Relaxed structures from a DFT study of these cases:
- a regular C-C bond with added 2 H near the interface of SiO2 on the polar faces of 4H-SiC (model 4)
- a regular C-C bond near the interface of SiO2 on the polar faces of 4H-SiC (model 4)

They can include metastable forms and reference structures, such as a clean host or a free molecule. Learned potentials proposed many of the starting structures, and made any amorphous part.

A periodic cell (C92H10O62Si118, charge +4), relaxed in r2SCAN:
282
Lattice="11.0972 0 0 -0.4268 11.089 0 -0.2095 -0.4619 25.8273" pbc="T T T"
C 10.225 9.212 0.549
C 8.893 4.121 0.642
C 1.652 0.393 0.703
C 9.746 1.125 0.713
C 6.725 1.919 0.69
C 0.77 3.33 0.703
C 7.183 9.967 0.675
C 4.187 10.667 0.735
C 3.777 2.576 0.824
C 5.929 4.718 0.805
C 2.952 5.536 0.772
C -0.038 6.281 0.756
C 8.052 7.034 0.787
C 5.077 7.739 0.819
C 2.187 8.562 0.755
Si 6.322 0.154 1.245
Si 8.928 10.46 1.242
Si 0.359 1.609 1.331
Si 8.462 2.373 1.292
Si 2.486 3.819 1.343
Si 10.602 4.571 1.33
Si 4.651 6.009 1.349
Si 1.685 6.79 1.291
Si 9.775 7.521 1.3
Si 0.812 9.749 1.301
Si 3.355 0.843 1.363
Si 7.635 5.307 1.363
Si 6.776 8.241 1.37
Si 5.452 3.06 1.508
Si 3.847 8.972 1.502
C 6.353 0.132 3.193
C 0.368 1.602 3.23
C 8.477 2.354 3.211
C 10.607 4.562 3.232
C 1.666 6.795 3.215
C 9.768 7.528 3.216
C 0.799 9.729 3.212
C 8.916 10.465 3.177
C 3.358 0.85 3.262
C 5.481 3.064 3.348
C 2.494 3.817 3.251
C 7.629 5.298 3.26
C 4.66 6.022 3.26
C 6.779 8.261 3.262
C 3.812 8.989 3.343
Si 1.645 0.366 3.848
Si 9.755 1.107 3.823
Si 2.935 5.548 3.846
Si -0.049 6.296 3.831
Si 10.187 9.243 3.833
Si 7.206 9.99 3.83
Si 6.785 1.837 3.867
Si 3.762 2.578 3.892
Si 0.786 3.329 3.85
Si 8.908 4.067 3.857
Si 5.929 4.804 3.894
Si 8.065 7.029 3.857
Si 5.089 7.747 3.898
Si 2.079 8.502 3.867
Si 4.232 10.73 3.876
C 9.753 1.108 5.742
C -0.058 6.29 5.742
C 10.183 9.248 5.744
C 7.201 9.99 5.748
C 1.645 0.369 5.754
C 6.782 1.843 5.772
C 3.775 2.584 5.783
C 0.785 3.327 5.753
C 8.906 4.063 5.763
C 5.927 4.806 5.784
C 2.929 5.55 5.751
C 8.056 7.026 5.763
C 5.074 7.759 5.788
C 2.072 8.507 5.765
C 4.222 10.728 5.774
Si 8.055 0.615 6.382
Si 5.072 1.355 6.384
Si 2.062 2.099 6.367
Si 10.18 2.83 6.373
Si 7.206 3.57 6.387
Si 4.21 4.317 6.365
Si 1.219 5.055 6.354
Si 9.334 5.79 6.368
Si 6.349 6.53 6.391
Si 3.357 7.273 6.373
Si 0.363 8.015 6.368
Si 8.477 8.755 6.368
Si 5.5 9.493 6.385
Si 2.507 10.233 6.371
Si 10.606 10.971 6.363
C -0.065 -0.11 8.282
C 8.049 0.617 8.305
C 5.07 1.352 8.301
C 2.063 2.108 8.277
C 10.177 2.83 8.306
C 7.202 3.572 8.31
C 4.211 4.315 8.269
C 1.218 5.054 8.266
C 9.326 5.79 8.284
C 6.333 6.532 8.3
C 3.354 7.274 8.286
C 0.36 8.017 8.284
C 8.469 8.755 8.284
C 5.494 9.494 8.31
C 2.504 10.236 8.288
Si 3.781 2.589 8.837
Si 1.647 0.385 8.864
Si 9.747 1.103 8.915
Si 6.774 1.849 8.909
Si 0.784 3.341 8.878
Si 8.91 4.072 8.912
Si 5.913 4.802 8.879
Si 2.928 5.54 8.851
Si -0.063 6.282 8.868
Si 8.04 7.024 8.88
Si 5.056 7.772 8.902
Si 2.073 8.506 8.879
Si 10.174 9.257 8.88
Si 7.203 9.985 8.917
Si 4.208 10.717 8.906
C 3.783 2.585 10.74
C 1.649 0.401 10.775
C 0.78 3.348 10.827
C 5.901 4.796 10.809
C 2.931 5.529 10.766
C -0.059 6.283 10.772
C 8.028 7.021 10.776
C 5.05 7.778 10.827
C 2.072 8.502 10.788
C 10.178 9.264 10.785
C 7.199 9.99 10.843
C 9.735 1.1 10.851
C 6.768 1.852 10.85
C 8.909 4.075 10.852
C 4.203 10.715 10.859
Si 2.514 3.798 11.32
Si 9.749 7.524 11.33
Si 3.356 0.887 11.356
Si 0.346 1.608 11.389
Si 5.463 3.069 11.364
Si 7.605 5.301 11.412
Si 4.626 6.047 11.375
Si 1.649 6.766 11.35
Si 6.772 8.265 11.426
Si 0.798 9.757 11.358
Si 6.349 0.121 11.469
Si 8.477 2.354 11.474
Si 10.608 4.603 11.462
Si 3.749 8.985 11.474
Si 8.902 10.451 11.498
C 1.685 6.703 13.237
C 9.744 7.518 13.162
C 0.849 9.823 13.218
C 0.323 1.617 13.282
C 7.547 5.275 13.331
C 4.601 6.047 13.286
C 6.776 8.257 13.337
C 6.346 0.122 13.383
C 3.408 1.111 13.397
C 8.443 2.364 13.415
C 5.233 3.001 13.424
C 2.665 3.63 13.351
C 3.773 2.57 13.528
C 10.642 4.62 13.527
C 3.726 8.999 13.476
C 8.91 10.417 13.557
Si 1.65 0.442 13.848
Si 0.822 3.285 13.838
Si 2.931 5.486 13.762
Si 8.092 7.033 13.837
Si 5.802 4.789 13.88
Si 5.089 7.747 13.924
Si 10.338 9.121 13.95
Si 9.74 1.1 13.991
Si 6.726 1.833 13.993
Si 8.842 4.105 14.025
Si -0.019 6.505 13.966
Si 1.903 8.458 13.964
Si 4.205 10.773 13.983
Si 7.133 9.946 14.082
C 0.374 8.039 15.177
O 1.515 0.504 15.511
O 8.42 6.975 15.457
O 5.375 7.495 15.544
O 10.013 1.201 15.645
O 6.925 1.965 15.635
H 3.907 4.795 15.579
O 5.515 4.861 15.601
O 2.992 5.222 15.59
O 4.221 10.717 15.624
O 0.811 3.035 15.658
O 8.589 4.328 15.662
O 6.734 9.908 15.713
Si 0.401 1.409 16.233
H 0.401 3.753 16.169
H 0.354 8.112 16.259
Si 8.471 5.737 16.497
Si 5.62 6.285 16.563
Si 5.409 10.24 16.634
H 5.589 3.656 16.673
Si 6.816 1.813 17.227
Si 2.891 5.566 17.31
O 7.036 5.975 17.297
O 5.557 3.005 17.446
O 9.807 5.692 17.385
O 1.386 6.072 17.429
O 4.3 6.339 17.518
O 6.16 0.423 17.592
O 4.872 9.185 17.741
O 0.536 1.472 17.791
O 3.223 4.152 18.009
O 8.03 2.056 18.233
Si -0.055 6.211 18.279
O -0.376 7.754 18.582
Si 4.485 3.449 18.757
O -0.55 10.375 19.147
Si 0.264 0.858 19.288
O 3.914 2.122 19.338
Si 4.619 9.541 19.334
O 0.09 5.18 19.519
O 3.533 10.724 19.515
Si 0.007 8.935 19.648
O 5.479 4.29 19.674
O 1.613 8.945 19.701
O 10.139 1.764 19.843
Si 8.524 1.962 19.835
O 6.026 9.914 19.956
O 1.657 0.968 20.087
O 2.262 6.416 20.122
O 4.066 8.254 20.137
Si 3.271 0.909 20.203
O 7.975 3.385 20.405
Si 2.554 7.962 20.588
O 7.922 0.745 20.697
Si 1.123 5.408 20.751
Si 6.507 3.881 20.923
O 8.329 9.308 20.933
O -0.48 8.473 21.108
Si 7.088 10.31 21.083
O 1.881 4.124 21.374
O 5.834 2.577 21.567
O 3.686 1.11 21.743
O 8.581 6.763 21.712
Si 9.18 8.263 21.819
O 6.565 5.15 21.887
O 0.43 6.154 21.992
O 2.171 8.165 22.15
Si 4.619 2.161 22.542
O 6.544 10.051 22.576
Si 7.515 6.126 22.771
O 3.851 3.526 22.932
Si 2.488 4.355 22.901
Si 1.408 7.005 23.02
O 2.638 5.94 23.274
O 6.642 7.383 23.375
O 9.195 8.56 23.415
Si 6.242 8.945 23.739
O 5.245 1.529 23.887
O 8.264 5.19 23.89
O 4.635 9.034 23.933
O 7.67 2.566 24.033
O 2.982 -0.33 24.129
O 0.981 1.422 24.094
O 10.142 3.279 24.08
O 1.509 3.899 24.064
O 0.336 7.449 24.14
O 0.01 10.041 24.057
Si 10.395 8.674 24.517
Si 8.674 3.741 24.579
Si 1.48 0.004 24.672
Si 0.483 2.842 24.683
Si 6.302 2.281 24.87
Si 3.47 9.634 24.869
O 7.037 9.48 25.045
O 5.755 3.837 25.214
O 2.449 8.339 25.188
H 9.54 0.676 25.439
H 2.78 5.083 25.508
H -0.255 5.8 25.488
H 7.804 6.574 25.523
H 3.634 2.127 25.558
H 4.806 7.282 25.553

A periodic cell (C92H10O62Si118, charge +4), relaxed in r2SCAN:
282
Lattice="11.0972 0 0 -0.4268 11.089 0 -0.2095 -0.4619 25.8273" pbc="T T T"
C 8.893 4.119 0.643
C 10.219 9.212 0.55
C 1.652 0.391 0.704
C 9.745 1.121 0.715
C 6.724 1.916 0.69
C 0.769 3.326 0.709
C 7.181 9.964 0.675
C 4.186 10.663 0.735
C 3.776 2.572 0.827
C 5.929 4.715 0.809
C 2.953 5.532 0.776
C -0.038 6.277 0.757
C 8.052 7.03 0.788
C 5.076 7.734 0.82
C 2.186 8.558 0.754
Si 6.321 0.15 1.243
Si 8.925 10.457 1.244
Si 0.358 1.605 1.333
Si 8.461 2.37 1.291
Si 2.485 3.814 1.345
Si 10.601 4.567 1.332
Si 1.685 6.786 1.291
Si 9.775 7.518 1.298
Si 0.81 9.745 1.298
Si 3.355 0.839 1.363
Si 7.635 5.303 1.364
Si 4.651 6.005 1.351
Si 6.775 8.237 1.369
Si 5.452 3.055 1.508
Si 3.846 8.968 1.501
C 6.354 0.126 3.194
C 0.368 1.596 3.232
C 8.477 2.348 3.213
C 10.607 4.556 3.235
C 1.665 6.788 3.217
C 9.768 7.522 3.217
C 0.799 9.722 3.212
C 8.915 10.459 3.18
C 3.358 0.843 3.263
C 5.482 3.058 3.349
C 2.494 3.811 3.254
C 7.63 5.292 3.263
C 4.66 6.015 3.263
C 6.78 8.255 3.263
C 3.812 8.982 3.344
Si 1.645 0.358 3.847
Si 9.755 1.101 3.823
Si 2.935 5.541 3.846
Si -0.05 6.289 3.832
Si 10.187 9.236 3.833
Si 7.206 9.983 3.83
Si 6.785 1.83 3.867
Si 3.763 2.571 3.892
Si 0.786 3.323 3.851
Si 8.909 4.06 3.858
Si 5.93 4.797 3.894
Si 8.066 7.023 3.858
Si 5.089 7.74 3.897
Si 2.078 8.495 3.866
Si 4.232 10.722 3.875
C 9.753 1.099 5.744
C -0.057 6.281 5.745
C 10.184 9.239 5.746
C 1.645 0.36 5.755
C 6.783 1.835 5.774
C 3.776 2.575 5.785
C 0.786 3.319 5.755
C 8.907 4.054 5.765
C 5.928 4.797 5.786
C 2.929 5.541 5.753
C 8.057 7.017 5.766
C 5.075 7.75 5.79
C 2.072 8.498 5.767
C 7.202 9.981 5.75
C 4.223 10.718 5.776
Si 8.056 0.606 6.383
Si 5.074 1.346 6.383
Si 2.062 2.089 6.367
Si 10.18 2.821 6.375
Si 7.206 3.561 6.388
Si 4.211 4.309 6.364
Si 1.219 5.046 6.355
Si 9.335 5.781 6.37
Si 6.35 6.521 6.391
Si 3.358 7.264 6.373
Si 0.363 8.005 6.369
Si 8.477 8.746 6.368
Si 5.501 9.483 6.385
Si 2.507 10.223 6.37
Si 10.606 10.961 6.363
C -0.065 -0.122 8.285
C 8.05 0.606 8.307
C 5.073 1.34 8.301
C 2.064 2.096 8.277
C 10.177 2.818 8.308
C 7.203 3.561 8.313
C 4.212 4.305 8.269
C 1.218 5.043 8.269
C 9.327 5.779 8.287
C 6.335 6.52 8.303
C 3.355 7.262 8.287
C 0.36 8.005 8.288
C 8.47 8.743 8.287
C 5.497 9.481 8.313
C 2.506 10.223 8.288
Si 3.783 2.579 8.832
Si 1.648 0.372 8.859
Si 9.747 1.092 8.916
Si 6.776 1.838 8.909
Si 0.784 3.33 8.88
Si 8.911 4.06 8.915
Si 5.913 4.791 8.88
Si 2.929 5.528 8.852
Si -0.062 6.27 8.873
Si 8.042 7.013 8.883
Si 5.058 7.758 8.903
Si 2.074 8.493 8.878
Si 10.174 9.245 8.882
Si 7.206 9.974 8.919
Si 4.211 10.704 8.901
C 3.785 2.573 10.734
C 1.651 0.384 10.776
C 0.781 3.334 10.829
C 5.9 4.785 10.816
C 2.931 5.513 10.765
C -0.058 6.268 10.778
C 8.03 7.009 10.779
C 5.051 7.761 10.834
C 2.074 8.485 10.789
C 10.176 9.25 10.792
C 7.202 9.978 10.848
C 9.735 1.088 10.855
C 6.772 1.839 10.852
C 8.911 4.062 10.853
C 4.208 10.699 10.854
Si 3.364 0.874 11.333
Si 2.514 3.784 11.324
Si 9.751 7.508 11.338
Si 0.798 9.735 11.35
Si 0.346 1.597 11.383
Si 5.465 3.054 11.357
Si 7.61 5.289 11.412
Si 4.618 6.032 11.382
Si 1.652 6.746 11.357
Si 6.775 8.253 11.429
Si 6.351 0.11 11.469
Si 8.48 2.344 11.482
Si 10.608 4.587 11.477
Si 3.751 8.969 11.469
Si 8.903 10.441 11.506
C 1.698 6.674 13.241
C 9.746 7.5 13.172
C 0.851 9.796 13.22
C 0.332 1.592 13.282
C 2.671 3.613 13.335
C 7.549 5.262 13.329
C 4.597 6.032 13.314
C 6.779 8.249 13.339
C 6.342 0.113 13.385
C 3.416 1.096 13.377
C 8.451 2.351 13.427
C 5.234 2.985 13.415
C 3.775 2.565 13.516
C 10.643 4.597 13.522
C 3.729 8.983 13.471
C 8.91 10.41 13.594
Si 1.666 0.424 13.735
Si 5.805 4.766 13.84
Si 2.938 5.445 13.811
Si 8.09 7.02 13.846
Si 0.827 3.261 13.892
Si 5.095 7.736 13.919
Si 9.755 1.097 14.01
Si 6.729 1.823 14.005
Si 8.848 4.098 14.046
Si -0.013 6.475 13.968
Si 1.909 8.422 13.96
Si 10.333 9.1 13.967
Si 4.203 10.756 13.965
Si 7.12 9.938 14.095
C 0.38 8.021 15.181
O 1.561 0.492 15.538
O 8.397 6.976 15.467
O 5.387 7.476 15.532
O 10.109 1.257 15.647
O 6.896 1.966 15.63
O 0.982 3.06 15.585
O 5.553 4.853 15.6
O 2.731 5.111 15.621
O 4.126 10.717 15.62
H 2.185 4.275 15.675
O 8.557 4.341 15.672
O 6.66 9.916 15.71
H 2.34 0.207 16.052
Si 0.446 1.656 16.245
H 5.596 4.026 16.211
H 0.361 8.073 16.264
Si 8.448 5.742 16.519
Si 5.593 6.306 16.589
Si 5.351 10.275 16.642
Si 6.691 1.899 17.237
Si 2.837 5.552 17.335
O 7.002 5.993 17.315
O 5.514 3.062 17.427
O 9.758 5.72 17.427
O 4.227 6.362 17.448
O 1.369 6.142 17.515
O 6.06 0.472 17.567
O 4.828 9.209 17.745
O 0.678 1.49 17.781
O 3.182 4.169 18.057
O 7.959 2.047 18.211
Si -0.093 6.227 18.313
O -0.434 7.772 18.61
Si 4.506 3.445 18.706
O -0.532 10.404 19.116
Si 0.276 0.889 19.27
O 3.889 2.148 19.343
Si 4.579 9.577 19.343
O 3.898 -0.347 19.5
O 0.057 5.202 19.556
Si -0.011 8.958 19.649
O 10.122 1.796 19.738
O 5.453 4.302 19.678
O 1.596 8.93 19.692
Si 8.498 1.972 19.787
O 5.979 9.986 19.96
O 1.633 0.997 20.126
O 4.05 8.281 20.146
Si 3.253 0.946 20.21
O 2.267 6.412 20.164
O 7.962 3.391 20.379
Si 2.541 7.966 20.599
O 7.961 0.749 20.691
Si 1.104 5.421 20.773
Si 6.495 3.893 20.9
O 8.277 9.278 20.908
O -0.494 8.54 21.124
Si 7.075 10.328 21.075
O 1.84 4.129 21.405
O 5.841 2.589 21.573
O 3.689 1.12 21.748
O 8.602 6.764 21.72
Si 9.164 8.279 21.815
O 6.574 5.157 21.873
O 0.413 6.187 22.004
O 2.161 8.188 22.161
Si 4.619 2.18 22.539
O 6.546 10.066 22.576
Si 7.521 6.126 22.763
O 3.846 3.543 22.929
Si 2.479 4.367 22.912
Si 1.399 7.025 23.03
O 2.623 5.953 23.284
O 6.649 7.389 23.366
O 9.179 8.586 23.412
Si 6.248 8.951 23.732
O 5.237 1.541 23.887
O 8.261 5.189 23.891
O 4.64 9.035 23.933
O 7.674 2.561 24.039
O 2.98 -0.336 24.13
O 0.992 1.43 24.098
O 10.146 3.282 24.084
O 1.518 3.908 24.091
O -0.003 10.055 24.063
O 0.325 7.466 24.151
Si 10.379 8.688 24.515
Si 8.674 3.741 24.576
Si 1.481 0.006 24.672
Si 0.487 2.845 24.689
Si 6.301 2.281 24.868
Si 3.471 9.63 24.866
O 7.039 9.481 25.045
O 5.757 3.837 25.218
O 2.453 8.332 25.188
H 9.54 0.671 25.441
H 2.782 5.079 25.513
H -0.255 5.798 25.489
H 7.802 6.567 25.524
H 3.634 2.122 25.56
H 4.806 7.276 25.554

A periodic cell (C92H10O62Si118, charge +4), relaxed in r2SCAN:
282
Lattice="11.0972 0 0 -0.4268 11.089 0 -0.2095 -0.4619 25.8273" pbc="T T T"
C 8.892 4.122 0.64
C 10.218 9.214 0.556
C 1.649 0.393 0.705
C 9.744 1.124 0.715
C 6.722 1.918 0.686
C 0.766 3.329 0.708
C 7.18 9.965 0.678
C 4.184 10.668 0.735
C 3.774 2.575 0.824
C 5.928 4.717 0.804
C 2.951 5.536 0.775
C -0.039 6.279 0.761
C 8.052 7.033 0.788
C 5.075 7.738 0.82
C 2.185 8.563 0.757
Si 6.32 0.154 1.242
Si 8.924 10.46 1.245
Si 0.356 1.608 1.333
Si 8.459 2.374 1.288
Si 2.484 3.818 1.342
Si 10.6 4.569 1.332
Si 4.651 6.008 1.349
Si 1.684 6.79 1.292
Si 9.774 7.52 1.302
Si 0.809 9.748 1.302
Si 3.352 0.843 1.362
Si 7.634 5.306 1.361
Si 6.775 8.24 1.371
Si 5.45 3.058 1.505
Si 3.846 8.972 1.501
C 6.355 0.131 3.193
C 0.369 1.601 3.233
C 8.478 2.352 3.211
C 10.608 4.56 3.235
C 1.667 6.793 3.218
C 9.77 7.526 3.219
C 0.8 9.727 3.214
C 8.917 10.464 3.181
C 3.359 0.849 3.263
C 5.483 3.063 3.347
C 2.496 3.816 3.253
C 7.631 5.297 3.261
C 4.662 6.02 3.262
C 6.781 8.259 3.264
C 3.814 8.988 3.344
Si 1.647 0.364 3.848
Si 9.756 1.107 3.823
Si 2.937 5.545 3.846
Si -0.047 6.294 3.832
Si 10.189 9.241 3.834
Si 7.208 9.988 3.83
Si 6.787 1.836 3.865
Si 3.764 2.576 3.891
Si 0.788 3.328 3.851
Si 8.91 4.065 3.857
Si 5.932 4.801 3.893
Si 8.067 7.027 3.858
Si 5.091 7.744 3.897
Si 2.081 8.501 3.867
Si 4.234 10.728 3.874
C 9.757 1.107 5.745
C -0.053 6.287 5.745
C 10.187 9.245 5.747
C 1.649 0.367 5.756
C 6.786 1.842 5.774
C 3.78 2.582 5.785
C 0.79 3.325 5.755
C 8.911 4.06 5.765
C 5.932 4.803 5.786
C 2.934 5.547 5.752
C 8.06 7.023 5.765
C 5.079 7.757 5.789
C 2.076 8.505 5.767
C 7.205 9.987 5.75
C 4.227 10.725 5.775
Si 8.06 0.613 6.381
Si 5.077 1.354 6.383
Si 2.067 2.097 6.368
Si 10.186 2.828 6.375
Si 7.211 3.568 6.388
Si 4.215 4.315 6.365
Si 1.224 5.052 6.356
Si 9.339 5.788 6.37
Si 6.354 6.527 6.391
Si 3.362 7.269 6.373
Si 0.367 8.011 6.369
Si 8.481 8.752 6.366
Si 5.505 9.49 6.383
Si 2.511 10.231 6.369
Si 10.61 10.969 6.362
C -0.059 -0.114 8.284
C 8.057 0.614 8.307
C 5.078 1.35 8.304
C 2.071 2.106 8.28
C 10.186 2.828 8.309
C 7.211 3.569 8.313
C 4.219 4.312 8.27
C 1.225 5.051 8.269
C 9.333 5.787 8.286
C 6.341 6.528 8.302
C 3.361 7.269 8.287
C 0.367 8.013 8.287
C 8.476 8.751 8.285
C 5.502 9.49 8.312
C 2.511 10.233 8.288
Si 3.788 2.589 8.838
Si 1.653 0.383 8.858
Si 9.755 1.102 8.915
Si 6.784 1.847 8.907
Si 0.794 3.341 8.887
Si 8.921 4.069 8.916
Si 5.92 4.799 8.882
Si 2.935 5.535 8.857
Si -0.055 6.277 8.874
Si 8.048 7.02 8.88
Si 5.063 7.765 8.901
Si 2.082 8.501 8.875
Si 10.18 9.252 8.878
Si 7.212 9.982 8.914
Si 4.216 10.714 8.897
C 3.791 2.585 10.745
C 1.655 0.397 10.777
C 0.794 3.347 10.835
C 5.911 4.793 10.813
C 2.941 5.523 10.765
C -0.049 6.276 10.776
C 8.039 7.018 10.777
C 5.06 7.771 10.829
C 2.084 8.497 10.784
C 10.184 9.258 10.786
C 7.21 9.985 10.846
C 9.745 1.1 10.853
C 6.781 1.849 10.852
C 8.925 4.073 10.854
C 4.215 10.711 10.864
Si 3.363 0.888 11.329
Si 9.761 7.514 11.334
Si 0.806 9.745 11.34
Si 0.353 1.616 11.391
Si 5.473 3.065 11.362
Si 2.525 3.802 11.35
Si 7.62 5.296 11.412
Si 4.627 6.04 11.388
Si 1.662 6.755 11.358
Si 6.782 8.257 11.425
Si 6.365 0.121 11.454
Si 8.49 2.358 11.478
Si 10.625 4.596 11.489
Si 3.761 8.973 11.459
Si 8.915 10.452 11.493
C 1.71 6.697 13.221
C 9.756 7.507 13.171
C 0.856 9.802 13.208
C 0.336 1.617 13.284
C 7.564 5.271 13.325
C 4.61 6.045 13.292
C 6.788 8.251 13.339
C 6.357 0.121 13.39
C 3.41 1.107 13.414
C 8.457 2.367 13.419
C 5.246 2.995 13.419
C 2.691 3.63 13.365
C 3.779 2.593 13.536
C 10.666 4.608 13.544
C 3.742 8.996 13.492
C 8.92 10.421 13.568
Si 1.643 0.429 13.735
Si 5.812 4.786 13.835
Si 8.103 7.02 13.848
Si 2.951 5.482 13.9
Si 5.109 7.723 13.931
Si 1.911 8.424 13.949
Si 10.335 9.106 13.95
Si 4.21 10.772 13.864
Si 9.754 1.11 13.997
Si 6.745 1.844 14.001
Si 0.865 3.276 13.96
Si 0.012 6.486 13.959
Si 8.865 4.113 14.051
Si 7.149 9.934 14.059
C 0.393 8.061 15.184
O 2.831 5.421 15.527
O 8.414 6.979 15.466
O 5.39 7.477 15.55
O 1.482 0.395 15.561
O 10.035 1.224 15.648
O 6.922 1.925 15.631
O 0.958 2.976 15.61
O 5.584 4.856 15.59
O 8.552 4.341 15.675
O 6.712 9.893 15.7
O 4.212 10.729 15.669
H 0.912 10.59 15.926
H 3.971 0.165 16.137
H 5.625 4.024 16.177
Si 0.373 1.624 16.255
H 0.37 8.044 16.27
Si 8.456 5.747 16.526
Si 5.579 6.295 16.615
Si 5.532 10.215 16.74
Si 6.751 1.91 17.242
Si 2.846 5.506 17.151
O 7.012 6.001 17.315
O 5.557 3.031 17.423
O 9.769 5.722 17.426
O 1.39 6.089 17.512
O 4.25 6.312 17.509
O 6.133 0.461 17.588
O 0.587 1.424 17.788
O 4.895 9.18 17.782
O 3.204 4.114 17.894
O 8.021 2.037 18.211
Si -0.052 6.201 18.294
Si 4.487 3.45 18.648
O -0.377 7.761 18.586
O -0.556 10.376 19.15
Si 0.257 0.862 19.297
O 3.873 2.154 19.308
Si 4.592 9.564 19.39
O 3.929 -0.337 19.453
O 5.423 4.299 19.648
O 0.043 5.204 19.569
Si -0.004 8.931 19.656
O 1.603 8.96 19.732
O 10.129 1.784 19.807
Si 8.509 1.983 19.809
O 5.999 9.971 19.982
O 1.641 0.971 20.107
Si 3.261 0.948 20.18
O 2.24 6.428 20.201
O 4.043 8.291 20.199
O 7.944 3.405 20.36
Si 2.526 7.969 20.635
O 7.942 0.763 20.701
Si 1.087 5.419 20.786
Si 6.466 3.901 20.87
O 8.304 9.307 20.936
O -0.497 8.48 21.116
Si 7.09 10.339 21.1
O 1.834 4.124 21.404
O 5.837 2.588 21.549
O 3.704 1.105 21.719
O 8.567 6.763 21.707
Si 9.163 8.261 21.821
O 6.544 5.159 21.855
O 0.399 6.157 22.041
O 2.142 8.186 22.196
Si 4.623 2.172 22.52
O 6.547 10.072 22.592
Si 7.491 6.122 22.752
O 3.847 3.531 22.912
Si 2.48 4.356 22.907
Si 1.391 7.005 23.051
O 2.625 5.94 23.293
O 6.629 7.387 23.363
O 9.184 8.557 23.419
Si 6.239 8.949 23.738
O 5.242 1.54 23.871
O 8.235 5.186 23.879
O 4.632 9.043 23.932
O 7.676 2.558 24.038
O 2.973 -0.326 24.132
O 0.956 1.417 24.098
O 10.146 3.305 24.081
O 1.534 3.883 24.094
O 0 10.037 24.063
O 0.326 7.448 24.18
Si 10.381 8.673 24.524
Si 8.668 3.747 24.572
Si 1.469 0.003 24.672
Si 0.48 2.844 24.687
Si 6.299 2.281 24.861
Si 3.464 9.637 24.867
O 7.037 9.471 25.049
O 5.754 3.837 25.213
O 2.449 8.338 25.191
H 9.541 0.673 25.442
H 2.78 5.083 25.512
H -0.257 5.799 25.493
H 7.805 6.572 25.523
H 3.63 2.125 25.557
H 4.805 7.282 25.554
